Relaxed structures: Zn0.0625Cd0.9375Se/Cd0.3125Mg0.6875Se on GaSb(001)

Each layer is strained to the substrate's lattice, and an alloy is one quasirandom cell.

A superlattice of the two layers (Cd31Mg15Se48Zn2), relaxed in r2SCAN:
96
Lattice="8.6394 0 0 0 8.6394 0 0 0 35.5731" pbc="T T T"
Cd 0.013 4.322 0.726
Cd 4.31 4.329 0.738
Zn 0.021 8.615 0.727
Cd 4.316 8.626 0.75
Se 6.603 8.634 2.129
Se 6.483 4.318 2.235
Se 2.049 8.627 2.16
Se 2.16 4.324 2.265
Cd 2.144 2.126 3.734
Cd 6.502 2.126 3.718
Cd 6.502 6.508 3.722
Cd 2.144 6.507 3.754
Se 4.327 2.152 5.246
Se 8.637 2.16 5.281
Se 4.331 6.484 5.254
Se 8.633 6.478 5.29
Cd 4.321 0.001 6.792
Cd 8.636 0.002 6.805
Cd 4.322 4.316 6.804
Cd 8.637 4.316 6.814
Se 2.16 0 8.321
Se 6.477 0.001 8.325
Se 2.153 4.32 8.355
Se 6.486 4.32 8.359
Cd 2.127 2.142 9.876
Cd 6.509 2.142 9.877
Cd 2.127 6.499 9.877
Cd 6.509 6.498 9.878
Se 4.319 2.159 11.356
Se 4.318 6.481 11.359
Se 8.637 2.045 11.464
Se 8.637 6.6 11.467
Cd 4.319 0.002 12.881
Zn 8.631 0.005 12.879
Cd 4.322 4.319 12.872
Cd 8.633 4.321 12.86
Se 2.045 0.007 14.279
Se 6.587 0.004 14.293
Se 2.156 4.314 14.379
Se 6.479 4.32 14.393
Cd 2.145 2.131 15.873
Cd 6.488 2.132 15.883
Cd 2.147 6.51 15.851
Cd 6.49 6.511 15.879
Se 0.002 2.156 17.424
Se 4.312 2.187 17.41
Se 4.307 6.449 17.395
Se 0.01 6.489 17.406
Cd 0.017 4.329 18.937
Mg 4.302 4.324 18.858
Cd 0.018 8.635 18.947
Cd 4.299 8.632 18.904
Se 6.407 4.374 20.348
Se 2.232 4.322 20.409
Se 6.468 8.593 20.425
Se 2.17 0 20.488
Mg 2.165 2.181 21.847
Mg 6.472 6.461 21.843
Cd 6.467 2.186 21.854
Mg 2.169 6.46 21.855
Se 8.631 6.472 23.248
Se 0.051 2.167 23.316
Se 4.261 2.164 23.335
Se 4.329 6.477 23.265
Mg 4.328 4.339 24.694
Mg 8.629 4.338 24.694
Mg 4.328 8.622 24.691
Mg 8.631 8.621 24.691
Se 6.476 4.322 26.11
Se 2.161 4.386 26.065
Se 2.166 8.579 26.082
Se 6.473 8.634 26.123
Cd 2.183 2.171 27.529
Mg 6.461 2.165 27.523
Mg 6.46 6.47 27.537
Mg 2.179 6.474 27.55
Se 0.001 6.47 28.899
Se 4.376 2.227 29.033
Se 8.588 2.169 28.958
Se 4.318 6.402 28.976
Cd 0.007 8.621 30.442
Cd 4.316 8.619 30.446
Cd 0.003 4.339 30.477
Mg 4.314 4.333 30.521
Se 2.187 4.322 31.999
Se 6.45 4.382 31.974
Se 2.157 8.633 31.986
Se 6.486 8.572 31.962
Mg 2.135 2.145 33.388
Cd 6.511 2.146 33.412
Mg 2.14 6.49 33.406
Mg 6.506 6.489 33.445
Se 4.262 2.156 34.812
Se 4.314 6.48 34.771
Se 0.061 2.039 34.913
Se 0.014 6.582 34.871
